Relaxed point defects in W4SeS7 (P63mc)

Each is one defect in a periodic cell, named by the atoms that it adds and removes. Nearby atoms may have rearranged, and its site needn't be the most stable one. Unless it was free, the lattice is the bulk crystal's, which may come from another functional.

One Se vacancy (S98Se13W56, charge -2), relaxed in r2SCAN+rVV10:
167
Lattice="-6.3696 0 12.6156 -9.5544 -5.5162 -12.6156 -3.1848 -16.5486 0" pbc="T T T"
S -12.745 -18.359 -11.155
S -11.144 -15.67 -11.034
S -11.142 -10.104 -10.991
S -9.555 -7.33 -10.987
W -11.142 -17.616 -9.555
W -12.684 -20.043 -9.486
W -12.753 -14.76 -9.488
W -9.572 -14.754 -9.458
W -11.162 -11.953 -9.443
W -9.557 -9.175 -9.432
W -11.121 -6.379 -9.444
W -7.981 -6.386 -9.441
S -11.195 -15.781 -7.962
S -14.273 -21.002 -7.935
S -9.621 -18.422 -7.907
S -12.739 -12.922 -7.913
S -11.148 -10.112 -7.884
S -7.971 -10.109 -7.88
S -9.556 -7.313 -7.884
S -7.976 -4.476 -7.912
Se -9.577 -12.905 -7.729
S -15.921 -20.228 -4.692
S -12.736 -20.223 -4.716
S -14.325 -17.474 -4.719
S -11.149 -17.475 -4.717
S -7.963 -17.472 -4.713
S -12.738 -14.714 -4.692
S -9.555 -14.716 -4.715
S -6.369 -14.713 -4.691
S -14.331 -11.954 -4.712
S -11.147 -11.954 -4.714
S -7.962 -11.954 -4.715
S -12.739 -9.196 -4.712
S -9.555 -9.195 -4.688
S -6.37 -9.195 -4.714
S -11.145 -6.436 -4.713
S -7.963 -6.435 -4.713
S -4.776 -6.437 -4.712
S -6.369 -3.68 -4.688
W -15.92 -18.378 -3.157
W -12.738 -18.39 -3.152
W -9.555 -18.379 -3.153
W -14.341 -15.642 -3.156
W -11.136 -15.642 -3.155
W -7.973 -15.639 -3.154
W -12.739 -12.863 -3.153
W -9.555 -12.876 -3.157
W -6.37 -12.862 -3.155
W -11.158 -10.122 -3.151
W -7.951 -10.121 -3.153
W -4.789 -10.122 -3.154
W -12.739 -7.356 -3.154
W -6.37 -7.357 -3.155
W -9.554 -7.344 -3.152
W -11.133 -4.603 -3.154
W -7.972 -4.603 -3.152
W -3.184 -1.841 -3.154
W -14.32 -10.123 -3.149
W -4.766 -4.605 -3.15
S -14.33 -17.471 -1.598
S -11.146 -17.471 -1.596
S -7.961 -17.471 -1.597
S -15.923 -14.715 -1.599
S -9.554 -14.713 -1.6
S -14.332 -11.957 -1.596
S -11.145 -11.956 -1.597
S -7.964 -11.955 -1.599
S -4.776 -11.955 -1.602
S -12.738 -9.194 -1.596
S -6.37 -9.195 -1.598
S -14.329 -6.435 -1.596
S -11.147 -6.436 -1.597
S -7.961 -6.438 -1.597
S -4.777 -6.439 -1.596
S -9.554 -3.679 -1.596
S -3.185 -3.678 -1.594
S -1.592 -0.92 -1.596
Se -15.923 -20.228 -1.437
Se -12.739 -14.715 -1.436
Se -6.368 -14.714 -1.436
Se -9.553 -9.196 -1.434
Se -3.183 -9.198 -1.436
Se -6.369 -3.68 -1.432
S -15.888 -18.386 1.542
S -6.417 -12.864 1.532
S -17.543 -21.121 1.59
S -12.733 -18.389 1.634
S -9.551 -18.388 1.614
S -14.337 -15.634 1.612
S -11.156 -15.632 1.611
S -7.973 -15.632 1.592
S -4.731 -15.586 1.601
S -15.931 -12.884 1.641
S -12.751 -12.87 1.623
S -9.571 -12.869 1.634
S -14.341 -10.108 1.629
S -11.16 -10.11 1.62
S -7.972 -10.112 1.602
S -4.791 -10.115 1.554
S -9.549 -7.36 1.611
S -6.361 -7.362 1.63
S -3.179 -7.367 1.605
S -12.752 -7.341 1.646
S -11.123 -4.61 1.586
S -7.947 -4.605 1.611
S -4.763 -4.592 1.616
S -3.168 -1.815 1.643
W -4.795 -12.022 3.017
W -15.904 -20.21 3.122
W -6.374 -14.668 3.12
W -6.36 -9.229 3.146
W -14.355 -17.477 3.16
W -11.135 -17.464 3.172
W -7.97 -17.451 3.168
W -12.747 -14.716 3.173
W -9.559 -14.724 3.164
W -14.334 -11.95 3.183
W -7.945 -11.953 3.151
W -11.165 -11.945 3.179
W -12.747 -9.195 3.183
W -9.556 -9.195 3.168
W -11.13 -6.425 3.167
W -7.961 -6.438 3.17
W -4.755 -6.436 3.166
W -9.546 -3.697 3.162
W -6.36 -3.678 3.171
W -3.177 -3.674 3.179
S -14.352 -15.646 4.718
S -11.148 -15.63 4.726
S -7.94 -15.607 4.704
S -12.747 -12.877 4.732
S -6.287 -12.869 4.685
S -4.748 -10.247 4.654
S -11.149 -10.108 4.73
S -7.95 -10.124 4.708
S -9.549 -7.357 4.723
S -11.152 -4.588 4.708
S -7.954 -4.603 4.722
S -4.767 -4.6 4.726
S -6.364 -1.836 4.726
Se -12.751 -18.394 4.88
Se -9.541 -12.874 4.882
Se -6.349 -7.385 4.877
Se -12.747 -7.324 4.887
Se -3.171 -1.801 4.886
S -11.145 -17.472 7.903
S -9.553 -14.713 7.899
S -11.147 -11.954 7.899
S -7.959 -11.955 7.898
S -9.554 -9.195 7.926
S -6.368 -9.198 7.9
S -7.961 -6.438 7.903
S -9.554 -3.681 7.906
S -6.37 -3.681 7.932
S -4.777 -0.922 7.902
W -11.134 -15.638 9.461
W -7.971 -15.637 9.461
W -9.553 -12.874 9.457
W -7.949 -10.123 9.46
W -6.369 -7.36 9.461
W -9.553 -7.344 9.464
W -7.973 -4.608 9.467
W -6.368 -1.827 9.465
S -9.553 -14.71 11.016
S -7.96 -11.955 11.014
S -7.959 -6.441 11.021
Se -6.369 -3.678 11.184
